Relaxed structures: amorphous SiO2/HfO2 with an oxide layer of 75% Mo and 25% Ra

Each slab has the added oxide between SiO2 below and HfO2 above. Learned potentials melted, quenched and relaxed it. DFT then relaxed only its middle, for up to 12 steps.

A slab (Hf24Mo6O116Ra2Si24), relaxed in r2SCAN:
172
Lattice="10.5 0 0 0 10.5 0 0 0 31" pbc="T T F"
O 3.967 4.629 5.297
O 3.258 1.998 5.533
O 1.226 3.705 5.589
O 4.621 7.228 5.63
Si 2.859 3.557 5.892
O 6.643 5.344 5.96
Si 5.016 5.669 6.044
O 9.304 4.615 6.34
O 6.356 9.007 6.295
O 3.869 9.921 6.349
O 9.648 1.973 6.361
O 8.404 7.239 6.398
O 8.76 9.915 6.522
Si 10.417 3.417 6.571
Si 4.815 8.59 6.564
Si 8.084 5.656 6.725
Si 3.644 0.997 6.779
Si 7.81 8.662 6.927
Si 8.967 0.831 7.31
O 5.014 1.647 7.368
O 2.965 3.715 7.504
O 4.716 5.544 7.622
O 2.458 1.23 7.922
O 7.546 1.38 7.868
O 0.539 3.223 8.09
O 4.599 8.04 8.094
O 2.336 6.853 8.278
O 8.011 5.58 8.354
Si 6.07 1.26 8.515
Si 2.073 2.758 8.456
Si 3.93 6.607 8.52
O 9.85 0.458 8.604
O 7.625 8.585 8.56
O 5.637 10.237 8.883
O 10.43 6.488 9.078
O 0.984 8.976 9.169
Si 1.238 7.38 9.35
Si 9.07 5.734 9.57
Si 6.57 9.163 9.653
O 5.936 2.237 9.754
Si 0.169 10.232 9.756
O 2.476 3.111 9.979
O 4.068 6.08 10.033
O 9.506 4.303 10.195
O 1.049 0.861 10.54
O 5.796 8.032 10.523
O 8.257 6.495 10.758
O 7.272 10.08 10.782
O 1.82 7.14 10.873
O 9.773 9.6 10.965
O 6.499 4.453 11.249
O 7.93 2.462 11.342
Si 6.225 2.737 11.29
Si 3.151 6.313 11.34
Si 3.105 3.34 11.471
Si 9.078 3.538 11.57
O 4.625 3.095 11.694
Si 7.441 5.59 11.863
Si 0.941 1.578 12
O 2.733 4.876 11.954
O 10.36 2.741 12.128
Si 5.565 7.812 12.119
Si 6.821 10.46 12.291
O 6.1 1.37 12.398
O 2.335 2.233 12.431
O 4.029 7.266 12.353
Si 9.682 9.865 12.531
O 8.613 4.723 12.637
O 6.581 6.681 12.718
O 5.845 9.241 12.846
O 0.443 0.342 13.021
O 8.263 10.304 13.106
O 10.235 8.491 13.286
Mo 1.166 8.691 14.429
O 1.667 7.099 14.755
O 2.593 9.762 14.833
O 0.982 3.101 15.126
O 8.236 7.458 15.444
O 3.372 4.356 15.645
O 8.771 1.023 15.74
O 5.893 3.077 15.929
O 0.417 9.173 15.97
Mo 2.167 3.137 16.308
O 6.4 5.757 16.45
O 3.186 1.634 16.539
Mo 5.131 4.503 16.471
Hf 2.13 10.331 16.78
Mo 7.901 7.019 17.024
O 0.747 1.384 17.122
O 3.827 6.701 17.068
Mo 9.402 1.515 17.207
O 9.1 5.642 17.3
O 8.781 3.148 17.443
Ra 0.996 6.744 17.497
O 6.164 8.085 17.482
O 3.898 9.548 17.692
O 1.573 3.965 17.82
O 8.769 8.359 17.869
O 4.77 4.095 18.095
Mo 4.531 7.859 18.138
Ra 5.644 1.396 18.158
O 1.399 9.418 18.327
O 8.554 0.477 18.435
Hf 8.722 4.512 19.104
O 7.578 6.215 19.129
O 2.995 2.209 19.614
O 7.123 3.354 19.619
O 5.127 6.904 19.614
O 2.933 7.668 19.569
Hf 8.892 9.368 19.703
O 10.128 2.713 19.784
Hf 1.544 3.558 19.922
O 0.043 5.216 19.917
O 10.27 7.862 19.947
O 6.97 8.829 20.096
Hf 1.559 9.005 20.292
O 0.049 10.394 20.436
O 5.185 0.472 20.745
O 2.634 4.984 20.756
Hf 6.844 6.826 20.916
Hf 3.671 6.537 21.204
O 8.256 0.193 21.274
O 8.277 5.26 21.299
O 2.664 10.181 21.328
Hf 3.469 1.432 21.365
Hf 9.952 1.529 21.395
Hf 10.116 6.519 21.421
Hf 6.708 3.745 21.479
O 5.475 5.394 21.476
Hf 6.467 9.934 21.696
O 1.436 2.447 21.79
O 1.524 7.499 21.85
O 8.535 7.803 21.892
O 5.046 2.712 21.98
O 8.435 2.704 22.019
O 5.243 8.091 21.952
O 3.291 1.271 23.566
O 6.788 1.273 23.564
O 10.286 1.271 23.561
O 3.29 6.521 23.564
O 6.784 6.522 23.566
O 10.289 6.52 23.561
O 3.292 3.798 23.757
O 6.785 3.799 23.758
O 10.29 3.796 23.756
O 3.291 9.048 23.757
O 6.787 9.049 23.756
O 10.289 9.048 23.756
Hf 1.541 2.682 24.044
Hf 5.038 2.681 24.048
Hf 8.537 2.682 24.046
Hf 1.539 7.933 24.043
Hf 5.039 7.931 24.047
Hf 8.538 7.933 24.045
Hf 3.291 0.017 25.148
Hf 6.789 0.018 25.148
Hf 10.29 0.02 25.145
Hf 3.29 5.268 25.147
Hf 6.788 5.267 25.149
Hf 10.29 5.268 25.145
O 1.535 1.313 25.518
O 5.043 1.312 25.524
O 8.541 1.312 25.52
O 1.536 6.562 25.514
O 5.039 6.561 25.522
O 8.54 6.559 25.515
O 1.542 4.12 25.571
O 5.037 4.117 25.579
O 8.538 4.118 25.572
O 1.541 9.372 25.569
O 5.04 9.369 25.575
O 8.538 9.37 25.571

A slab (Hf24Mo6O116Ra2Si24), relaxed in r2SCAN:
172
Lattice="10.5 0 0 0 10.5 0 0 0 31" pbc="T T F"
O 2.502 4.258 5.25
O 5.231 5.897 5.473
O 10.445 3.09 5.669
Si 3.899 4.96 5.9
O 7.493 2.953 6.094
O 7.966 6.501 6.129
O 4.702 3.563 6.228
Si 1.437 3.488 6.264
Si 9.06 3.06 6.609
Si 6.396 6.218 6.617
O 0.376 6.528 6.642
O 2.119 2.193 6.928
O 3.147 6.063 6.873
Si 6.14 3.351 6.977
Si 9.309 6.097 7.012
O 9.16 4.525 7.254
O 5.918 7.503 7.472
O 9.197 1.808 7.643
O 1.319 4.409 7.623
O 6.425 4.864 7.554
Si 1.668 5.991 7.563
O 5.834 2.175 8.046
O 5.696 10.062 8.211
O 3.481 0.656 8.292
Si 2.323 1.757 8.48
O 9.209 6.753 8.46
Si 6.169 8.598 8.632
Si 5.029 0.92 8.711
O 7.749 8.847 8.823
O 0.892 1.212 9.002
O 1.892 6.64 9.043
Si 9.854 1.72 9.125
O 2.994 2.87 9.476
Si 8.904 7.927 9.497
O 9.895 3.207 9.738
O 10.11 8.942 9.918
O 5.4 8.231 10.03
O 8.996 0.747 10.071
O 4.931 1.256 10.308
Si 1.72 6.182 10.6
Si 3.9 2.426 10.775
O 0.346 5.374 10.781
O 8.39 7.261 10.892
Si 9.763 10.147 10.982
Si 9.973 4.062 11.101
O 2.933 5.379 11.328
O 1.588 7.591 11.35
O 4.79 3.591 11.411
O 5.5 6.072 11.448
Si 5.353 7.677 11.556
O 0.461 0.453 11.691
O 8.443 4.297 11.677
O 2.785 9.966 11.75
O 2.781 2.023 11.874
Si 4.391 5.037 11.987
O 8.893 9.485 12.174
Si 1.934 0.739 12.274
Si 8.144 8.055 12.285
Si 2.479 8.49 12.308
O 10.468 3.23 12.402
O 3.978 7.885 12.425
O 6.553 8.296 12.441
O 7.826 1.641 12.598
Mo 8.578 3.044 13.131
O 4.481 5.031 13.625
O 8.722 7.237 13.561
O 1.451 8.624 13.598
O 1.859 0.687 13.9
O 7.485 3.823 14.234
O 9.847 2.226 14.565
Si 1.224 9.877 14.633
O 6.613 6.383 14.917
Si 8.171 6.741 14.992
Mo 5.321 5.024 15.329
O 10.346 10.264 15.375
O 5.103 3.365 15.737
O 9.11 5.579 15.659
O 7.655 0.193 15.804
O 2.219 9.316 15.83
O 8.4 7.957 16.09
O 4.774 10.38 16.058
Mo 10.168 1.74 16.24
O 4.176 5.83 16.268
O 8.769 3.049 16.637
O 1.609 1.157 16.698
Si 8.561 4.655 16.94
Mo 3.291 10.414 16.866
Mo 8.331 9.572 16.984
O 6.959 4.794 17.141
O 0.611 3.112 17.207
Ra 0.98 7.033 17.364
O 9.33 0.839 17.498
Ra 6.375 2.018 17.54
O 3.648 1.581 17.701
O 9.606 5.072 18.132
O 9.833 9.107 18.142
O 6.998 9.588 18.126
Mo 2.011 2.429 18.215
O 2.896 3.955 18.245
O 3.302 9.325 18.227
O 1.814 1.012 19.482
O 1.189 3.298 19.914
O 1.35 5.864 19.861
O 4.883 0.515 19.978
O 8.231 0.474 20.009
O 8.196 3.252 19.995
O 4.788 5.757 20.032
O 4.869 3.256 20.051
O 8.135 5.741 20.122
O 1.308 8.743 20.083
Hf 9.9 4.654 20.16
O 4.826 8.533 20.155
O 8.213 8.452 20.17
Hf 9.855 9.637 20.16
Hf 3.087 4.666 20.328
Hf 3.173 9.793 20.331
Hf 6.544 9.777 20.399
Hf 6.492 4.606 20.466
O 10.232 0.764 21.426
Hf 4.832 1.888 21.536
Hf 8.346 1.9 21.492
Hf 1.317 1.976 21.527
Hf 1.276 7.229 21.516
Hf 8.253 7.11 21.627
Hf 4.771 7.156 21.597
O 3.013 0.785 21.744
O 10.067 6.039 21.661
O 6.567 0.781 21.825
O 2.99 6.065 21.8
O 10.042 3.302 21.928
O 3.003 3.353 21.924
O 6.467 6 21.943
O 6.554 3.296 22.029
O 10.023 8.549 21.977
O 3.042 8.572 22.005
O 6.528 8.543 22.054
O 1.284 2.164 23.673
O 4.782 2.164 23.673
O 8.284 2.167 23.672
O 1.285 7.415 23.675
O 4.783 7.415 23.676
O 8.287 7.416 23.675
O 1.29 4.692 23.87
O 4.788 4.691 23.869
O 8.289 4.693 23.867
O 1.288 9.94 23.869
O 4.787 9.94 23.869
O 8.288 9.942 23.866
Hf 3.038 3.576 24.159
Hf 6.538 3.578 24.157
Hf 10.038 3.578 24.157
Hf 3.037 8.827 24.161
Hf 6.537 8.828 24.158
Hf 10.037 8.828 24.159
Hf 1.288 0.913 25.257
Hf 4.788 0.913 25.257
Hf 8.289 0.914 25.256
Hf 1.29 6.163 25.259
Hf 4.79 6.161 25.259
Hf 8.29 6.162 25.259
O 3.034 2.206 25.632
O 6.535 2.208 25.628
O 10.035 2.208 25.628
O 3.035 7.456 25.634
O 6.536 7.457 25.631
O 10.038 7.457 25.632
O 3.041 5.014 25.684
O 6.541 5.016 25.683
O 10.039 5.016 25.683
O 3.039 10.265 25.683
O 6.54 10.266 25.682
O 10.038 10.266 25.683

A slab (Hf24Mo6O116Ra2Si24), relaxed in r2SCAN:
172
Lattice="10.5 0 0 0 10.5 0 0 0 30" pbc="T T F"
O 4.016 4.548 5.032
O 9.2 5.596 5.104
O 5.059 8.904 5.113
O 6.581 5.103 5.238
O 1.372 5.433 5.152
O 3.246 7.139 5.212
O 7.426 7.683 5.277
O 5.934 2.507 5.396
O 7.062 10.428 5.35
O 8.515 2.015 5.499
O 2.529 9.743 5.49
Si 2.9 5.617 5.62
O 0.161 3.307 5.672
Si 5.436 4.038 5.704
Si 7.759 6.128 5.686
O 0.315 0.647 5.802
Si 0.003 4.905 5.825
Si 3.629 8.592 5.784
Si 6.535 8.962 5.779
Si 7.073 1.446 5.93
Si 9.963 1.967 6.202
Si 1.467 10.311 6.575
O 2.956 5.472 7.245
O 5.168 4.098 7.319
O 7.894 6.068 7.297
O 0.84 8.974 7.294
O 10.377 5.223 7.424
O 3.792 8.636 7.419
O 6.391 8.9 7.418
O 7.075 1.338 7.548
O 2.117 0.875 7.649
O 9.82 1.981 7.822
O 5.305 6.587 7.778
Si 4.356 5.309 8.043
O 4.625 1.343 8.128
Si 5.158 8.145 8.161
Si 9.157 5.873 8.277
O 9.167 9.9 8.304
Si 8.936 0.922 8.639
Si 10.364 8.769 8.589
O 9.653 7.351 8.699
Si 6.024 1.63 8.845
Si 3.154 1.2 8.855
O 6.562 3.028 9.406
O 8.576 4.826 9.366
O 4.087 5.286 9.606
O 5.067 8.322 9.729
O 3.105 2.542 9.768
O 0.716 9.123 9.883
O 2.967 10.495 9.899
O 6.179 0.484 9.952
O 8.812 1.258 10.147
Si 7.461 4.113 10.286
O 6.391 5.157 10.844
Si 1.93 9.627 10.823
Si 4.8 5.319 11.077
O 10.222 6.011 11.191
Si 4.5 8.275 11.255
O 2.892 8.438 11.315
Si 3.415 2.643 11.407
O 8.142 3.311 11.5
Si 5.81 0.48 11.569
Si 8.529 1.759 11.716
O 8.965 8.436 11.742
O 4.607 1.562 11.764
O 4.022 4.097 11.782
O 4.681 6.759 11.82
O 5.319 9.489 11.974
O 1.274 10.442 12.015
O 1.988 2.396 12.083
O 7.22 0.947 12.253
O 9.887 1.626 12.53
Mo 9.594 6.995 12.453
Si 0.984 1.33 12.805
O 8.175 6.06 13.371
O 0.399 7.38 13.549
O 5.904 4.525 13.867
O 3.034 9.637 14.137
O 0.749 3.925 14.316
O 1.296 1.277 14.372
O 3.446 3.221 14.504
Mo 7.137 5.749 14.882
Mo 5.025 3.528 15.175
Ra 2.438 6.782 15.179
O 5.884 6.858 15.195
O 5.754 2.007 15.584
Mo 1.347 3.029 15.65
Mo 2.345 10.253 15.598
O 0.853 9.453 15.826
O 7.268 4.401 16.008
O 8.501 6.708 15.967
O 2.687 1.504 16.462
O 10.441 2.559 16.533
O 2.054 4.374 16.633
O 4.607 4.492 16.608
O 3.397 9.359 16.786
O 0.501 6.731 17.239
Ra 7.862 2.047 17.582
Mo 9.325 6.707 17.574
O 3.316 6.812 17.849
Hf 3.331 4.894 18.296
Hf 3.698 1.336 18.361
O 8.831 8.14 18.491
O 5.3 2.598 18.608
O 8.891 5.302 18.578
Hf 3.466 8.589 18.773
O 4.938 10.27 18.771
O 2.534 2.962 18.877
O 2.288 10.468 18.958
O 4.876 5.017 19.63
O 1.817 5.178 19.708
O 8.665 10.483 19.699
O 5.056 8.103 19.941
O 1.786 8.219 19.929
O 8.676 3.034 20.02
O 3.962 1.43 20.526
Hf 8.664 8.453 20.548
Hf 5.271 3.027 20.564
Hf 1.672 3.24 20.669
Hf 8.678 5.055 20.734
O 7.409 6.756 20.672
O 0.557 1.521 20.817
O 9.95 6.799 20.796
Hf 1.596 10.209 20.813
Hf 5.294 10.253 20.784
Hf 8.733 1.342 21.019
O 6.611 1.469 20.956
Hf 5.324 6.397 20.998
Hf 1.54 6.569 21.072
O 0.041 4.263 21.426
O 6.791 4.3 21.401
O 10.35 9.363 21.442
O 3.443 9.593 21.44
O 3.445 3.754 21.463
O 3.445 6.725 21.504
O 7.012 9.305 21.453
O 1.687 0.221 23.036
O 5.19 0.22 23.033
O 8.687 0.221 23.038
O 1.688 5.469 23.024
O 5.19 5.47 23.023
O 8.688 5.469 23.023
O 1.688 2.94 23.223
O 5.186 2.941 23.224
O 8.687 2.942 23.224
O 1.688 8.195 23.228
O 5.187 8.194 23.227
O 8.688 8.194 23.228
Hf 3.437 4.054 23.507
Hf 6.936 4.056 23.506
Hf 10.438 4.055 23.505
Hf 3.439 9.307 23.518
Hf 6.938 9.308 23.519
Hf 10.438 9.309 23.52
Hf 1.687 1.471 24.618
Hf 5.187 1.469 24.617
Hf 8.686 1.473 24.619
Hf 1.687 6.716 24.61
Hf 5.187 6.717 24.61
Hf 8.687 6.715 24.61
O 3.442 0.173 24.992
O 6.936 0.174 24.994
O 10.439 0.175 24.995
O 3.436 2.615 25.038
O 6.935 2.617 25.036
O 10.438 2.617 25.035
O 3.439 5.42 24.98
O 6.94 5.422 24.98
O 10.437 5.421 24.98
O 3.436 7.861 25.04
O 6.935 7.861 25.039
O 10.438 7.861 25.039

A slab (Hf24Mo6O116Ra2Si24), relaxed in r2SCAN:
172
Lattice="10.5 0 0 0 10.5 0 0 0 31" pbc="T T F"
O 6.726 3.791 5.314
O 4.233 2.712 5.384
O 1.91 1.123 5.774
O 9.252 4.657 5.81
Si 5.255 3.833 5.999
O 4.84 5.424 5.978
O 0.233 6.815 6.127
O 0.331 9.541 6.149
Si 3.357 1.663 6.3
Si 7.985 3.82 6.342
O 4.16 0.255 6.528
O 8.543 8.26 6.603
O 8.288 2.269 6.661
Si 10.364 5.351 6.766
Si 10.164 8.204 6.762
Si 1.011 0.326 6.875
O 1.026 4.237 6.909
O 6.202 9.382 7.002
O 4.175 7.852 7.134
Si 4.406 6.244 7.344
Si 4.647 9.438 7.381
O 10.489 1.35 7.58
O 2.946 2.609 7.581
O 5.408 3.419 7.596
O 7.623 4.59 7.732
O 3.037 5.492 7.734
Si 7.622 9.087 7.656
Si 8.918 1.454 7.899
Si 2.288 4.052 7.91
O 8.337 10.475 7.992
O 1.908 10.267 8.099
O 9.9 5.67 8.298
O 10.433 8.205 8.376
Si 6.268 4.406 8.585
O 5.475 5.844 8.552
O 4.267 9.809 8.922
O 7.386 8.302 9.041
O 8.599 2.178 9.296
Si 10.288 6.881 9.304
Si 2.772 10.194 9.449
O 1.816 3.961 9.456
O 6.666 3.819 10.034
O 1.079 6.424 10.127
O 2.651 1.068 10.31
O 2.305 8.989 10.434
Si 7.736 2.699 10.539
O 9.24 7.272 10.461
Si 1.894 5.12 10.571
Si 7.986 8.281 10.567
O 3.427 5.626 10.695
O 8.205 9.799 11.074
O 6.91 1.522 11.271
O 8.92 3.174 11.563
O 7.172 7.705 11.828
Si 2.292 1.294 11.889
O 5.7 5.739 11.939
O 1.403 4.548 12.018
Si 2.582 8.837 12.025
O 0.695 1.626 12.086
Si 4.139 6.133 12.05
Si 7.573 0.326 12.172
O 3.765 7.728 12.283
O 3.035 2.581 12.513
Si 9.77 2.209 12.579
O 2.786 10.376 12.576
Si 6.812 6.506 12.819
O 1.247 8.307 12.794
O 8.858 0.941 12.96
Si 2.495 3.995 13.133
O 3.6 5.176 13.235
O 8.12 5.645 13.329
O 6.539 10.314 13.29
O 9.848 3.142 13.93
O 5.288 2.167 14.064
O 6.025 6.948 14.154
O 1.966 3.816 14.636
Mo 0.933 7.922 14.602
Mo 8.786 4.481 14.658
Mo 5.719 0.719 14.832
O 1.616 6.322 14.877
O 9.761 7.877 14.861
O 7.458 3.796 15.444
O 4.144 0.103 15.501
O 1.719 9.077 15.664
O 6.597 9.161 15.759
O 9.757 5.068 15.937
Mo 5.891 7.608 15.901
O 4.25 5.023 16.051
O 6.644 1.305 16.163
Mo 2.548 4.909 16.165
O 4.212 7.915 16.445
O 6.788 6.669 17.002
O 2.321 3.541 17.235
Hf 3.258 9.671 17.152
O 2.053 6.212 17.341
O 8.262 9.823 17.698
Ra 5.308 3.111 17.93
O 1.648 10.384 18.104
O 4.452 0.353 18.213
Ra 10.402 3.247 18.416
O 3.542 8.517 18.972
O 4.018 5.228 19.255
Hf 2.637 6.678 19.277
Mo 8.036 10.074 19.334
O 6.899 1.034 19.534
O 9.694 0.55 19.622
O 0.917 7.97 19.702
O 1.047 5.344 19.77
O 6.398 8.955 19.839
Hf 1.119 9.954 19.919
Hf 4.615 10.023 19.987
O 6.376 4.71 20.109
O 9.071 4.955 20.076
O 8.791 8.519 20.154
O 1.254 1.662 20.4
Hf 9.894 6.741 20.442
O 4.561 1.504 20.753
O 2.831 10.158 20.997
Hf 4.667 5.06 21.159
O 3.011 6.289 21.303
O 8.232 2.696 21.422
Hf 7.678 4.701 21.523
O 8.11 0.036 21.631
Hf 9.826 1.393 21.573
Hf 6.527 1.48 21.601
O 3.164 3.598 21.623
Hf 2.723 1.612 21.718
Hf 1.552 4.875 21.67
Hf 7.152 8.338 21.678
O 8.301 6.689 21.794
O 5.732 6.704 22.019
O 0.374 6.474 22.118
O 5.651 10.075 22.063
O 0.374 10.31 22.081
O 0.375 3.188 22.157
O 5.821 3.387 22.17
O 1.756 1.461 23.746
O 7.005 1.464 23.745
O 1.753 4.951 23.747
O 7.004 4.954 23.747
O 1.751 8.452 23.743
O 7.001 8.457 23.741
O 4.478 1.454 23.945
O 9.726 1.455 23.939
O 4.476 4.952 23.946
O 9.726 4.954 23.943
O 4.473 8.45 23.939
O 9.725 8.455 23.933
Hf 0.342 3.205 24.229
Hf 5.592 3.204 24.233
Hf 0.338 6.704 24.226
Hf 5.587 6.702 24.229
Hf 0.339 10.205 24.225
Hf 5.587 10.202 24.227
Hf 3.003 1.451 25.333
Hf 8.254 1.453 25.329
Hf 3.002 4.949 25.334
Hf 8.253 4.954 25.332
Hf 3.001 8.448 25.33
Hf 8.252 8.454 25.325
O 1.708 3.204 25.707
O 6.959 3.207 25.708
O 1.705 6.701 25.702
O 6.957 6.708 25.7
O 1.705 10.205 25.699
O 6.956 10.208 25.698
O 4.151 3.2 25.759
O 9.401 3.202 25.753
O 4.146 6.701 25.757
O 9.398 6.707 25.751
O 4.146 10.196 25.752
O 9.398 10.202 25.75

A slab (Hf24Mo6O116Ra2Si24), relaxed in r2SCAN:
172
Lattice="10.5 0 0 0 10.5 0 0 0 31" pbc="T T F"
O 2.177 1.953 5.142
O 4.917 3.121 5.404
O 10.025 1.533 5.56
O 7.594 2.522 5.656
O 1.139 9.95 5.662
O 7.888 10.375 5.789
Si 1.027 1.058 5.92
Si 3.613 2.255 5.915
O 4.228 0.771 6.088
Si 8.544 1.323 6.204
Si 6.32 3.353 6.241
O 6.665 4.953 6.248
O 7.317 7.693 6.186
O 0.892 7.412 6.4
O 9.104 5.886 6.521
O 3.289 8.769 6.54
O 0.946 4.78 6.742
Si 1.653 8.799 6.709
Si 7.544 6.204 6.828
Si 7.343 9.203 6.789
Si 0.102 6.146 7.05
Si 4.272 9.977 7.058
O 3.107 3.1 7.215
O 5.803 9.532 7.181
O 1.308 1.248 7.525
O 6.145 2.661 7.719
Si 2.081 4.221 7.75
O 8.712 1.345 7.849
O 3.034 5.487 8.105
O 8.376 9.32 8.069
O 1.35 9.315 8.25
O 3.615 0.023 8.443
O 7.179 6.339 8.407
Si 2.012 0.276 8.637
O 10.498 6.438 8.63
Si 8.544 0.18 8.973
O 1.36 3.825 9.162
Si 5.764 2.764 9.327
O 5.446 4.352 9.411
Si 6.189 5.777 9.544
Si 3.463 6.171 9.505
O 4.949 6.773 9.516
O 2.713 7.553 9.782
O 9.869 0.386 9.91
O 2.057 1.124 9.984
O 4.647 1.779 10.029
O 7.311 10.459 10.005
Si 0.013 7.026 10.194
O 7.071 2.639 10.27
Si 1.537 4.475 10.649
O 8.988 7.391 10.594
O 3.044 5.116 10.681
Si 3.453 0.928 10.825
O 0.78 8.346 10.885
O 0.506 5.689 10.973
O 6.906 5.9 10.985
Si 2.42 8.411 11.123
O 3.334 9.785 11.101
Si 9.831 0.666 11.539
Si 7.763 7.154 11.589
Si 7.357 10.02 11.595
O 8.999 2.046 11.816
Si 7.394 2.246 11.814
O 1.303 3.396 11.79
O 6.837 8.489 11.758
O 8.9 9.96 12.097
O 0.762 0.812 12.235
O 6.639 0.845 12.236
O 3.218 1.67 12.248
O 2.8 7.636 12.516
Si 1.694 2.096 12.652
O 6.996 3.455 12.818
O 8.151 6.489 13.035
Mo 6.986 5.134 13.645
O 5.447 5.851 13.635
O 1.432 2.462 14.197
Mo 2.913 7.189 14.363
O 9.59 0.824 14.5
O 6.866 10.274 14.875
O 2.876 5.485 15.026
O 1.573 7.894 15.112
O 4.236 7.959 15.142
O 7.465 5.014 15.262
Mo 0.36 1.443 15.417
O 4.93 3.753 15.451
O 4.225 0.609 15.571
O 1.361 0.13 15.838
Mo 5.872 0.466 16.101
O 9.15 7.699 16.349
Mo 3.755 4.407 16.466
Ra 6.594 7.36 16.826
O 6.42 2.041 16.881
O 10.076 2.139 16.883
O 2.505 3.21 16.946
O 4.236 5.953 17.388
O 5.753 9.717 17.374
Ra 3.056 9.344 17.474
Mo 10.088 7.788 17.803
O 0.458 9.264 17.906
O 0.737 6.392 17.978
O 4.57 3.721 18.221
O 8.223 3.546 18.697
Hf 6.277 2.506 18.846
Hf 9.761 2.036 18.904
O 1.297 1.13 18.964
O 7.812 1.099 18.988
O 4.411 1.3 19.072
Hf 2.723 2.611 19.051
O 0.754 3.571 19.071
O 8.985 7.877 19.217
O 5.88 7.062 19.517
Hf 4.584 5.508 19.561
O 2.816 6.855 19.64
Hf 1.214 5.389 19.723
O 2.941 4.317 20.121
O 6.195 4.3 20.08
O 9.769 0.275 20.232
O 9.741 5.67 20.223
O 2.844 9.671 20.272
O 6.156 9.73 20.362
Hf 8.213 4.408 20.485
Hf 1.163 0.217 20.801
Hf 7.829 0.277 20.834
Hf 4.507 0.279 20.878
O 9.41 2.745 20.894
O 6.237 1.782 20.99
O 2.704 1.75 21.061
Hf 9.596 7.509 21.297
Hf 6.168 7.844 21.341
Hf 2.744 7.816 21.388
O 0.765 8.73 21.364
O 1.139 6.228 21.637
O 4.472 6.245 21.599
O 7.79 6.217 21.636
O 8.097 8.816 21.613
O 4.456 8.845 21.91
O 7.892 3.722 22.517
O 0.951 3.639 22.582
O 4.435 3.629 22.591
O 0.805 1.061 22.707
O 4.488 1.1 22.779
O 8.024 1.127 22.754
Hf 2.693 2.686 22.971
Hf 6.142 2.657 22.97
Hf 9.709 2.682 22.981
O 2.671 7.105 23.383
O 6.173 7.104 23.377
O 9.685 7.101 23.382
Hf 0.943 5.568 23.581
Hf 4.443 5.571 23.58
Hf 7.947 5.569 23.579
O 6.181 9.677 24.048
O 2.692 4.582 24.078
O 6.193 4.585 24.077
O 9.691 4.578 24.087
O 2.676 9.676 24.059
O 9.676 9.672 24.062
Hf 0.922 0.274 24.607
Hf 4.423 0.277 24.596
Hf 7.924 0.276 24.608
O 2.681 1.612 24.762
O 6.18 1.612 24.764
O 9.683 1.608 24.78
Hf 2.679 8.008 25.188
Hf 6.179 8.013 25.183
Hf 9.682 8.004 25.19
O 0.933 6.753 25.326
O 4.432 6.757 25.32
O 7.933 6.759 25.317
O 0.928 9.194 25.908
O 4.434 9.199 25.9
O 7.922 9.197 25.908
